Ra2AuInO4 (P4/mmm)

The starting structure is a guess, made by putting other elements into another crystal's structure, with its cell estimated from like compounds, by learned potentials and a fit to DFT's volumes.

How was it computed?
The geometry is from r2SCAN (our DFT code, 540 eV cutoff) under symmetry constraints. Single-point runs followed with the hybrid HSE06 (VASP). Values from PBEsol (our DFT code) follow a separate relaxation.

Computing times, on virtual CPUs of a shared AMD EPYC server
Method | k-points | One run
r2SCAN (our DFT code) | 6×6×3 | 35 s on 1 CPU
PBEsol (our DFT code) | 6×6×3 | 32 s on 1 CPU
r2SCAN+D3(BJ)-ATM (our DFT code) | 6×6×3 | 30 s on 1 CPU
r2SCAN-L (VASP) | 6×6×3 | not given
DD-RSH-CAM+SOC (our DFT code) | 3×3×2 | 8 min on 2 CPUs
HSE06 (VASP) | 4×4×2 | not given
One run is the wall time to compute the 8-atom cell from scratch, at fixed geometry with those k-points, plus any analysis of its bands, orbitals and charges, which differs between methods. One run of DD-RSH-CAM+SOC (our DFT code) leaves out the run for its permittivity. Semilocal runs correct the energies, forces and stresses of HSE06 (VASP) for a coarse k-mesh, and a single run's time leaves them out.

Spin-orbit coupling is left out of the properties listed below, though the crystal holds Ra. The HSE06 k-mesh is coarse, which can put its gap about 0.05 eV off.

Where are the atoms?
The crystal is tetragonal (P4/mmm). Its primitive cell in POSCAR format:
Ra2AuInO4
1.0
4.221 0 0
0 4.221 0
0 0 8.5679
O In Au Ra
4 1 1 2
Direct
0 0.5 0.5
0.5 0 0.5
0.5 0.5 0.234
0.5 0.5 0.766
0.5 0.5 0.5
0.5 0.5 0
0 0 0.2692
0 0 0.7308

What does the calculation predict?
Property | r2SCAN | HSE06 | PBEsol
Band gap (eV) | 1.83 | 2.63 | 1.26
Formation energy (eV/atom) | −2.029 | n/a | −1.844
Volume per atom (Å³) | 19.08 | n/a | 18.73
Mean static permittivity | 17.0 | n/a | 19.8
Bulk modulus (GPa) | n/a | n/a | 90

In r2SCAN the gap is indirect; the valence edge is mainly O p and Au d. The hybrid DD-RSH-CAM+SOC in our DFT code disagrees on the band gap, giving 3.66 eV.

What is known of its stability?
At 0 K, r2SCAN finds no imaginary vibration at the zone centre, though the machine-learned potential PET-MAD-S 1.6+D3(BJ) finds it unstable, with imaginary vibration in a supercell of 32 atoms (down to 80i cm⁻¹).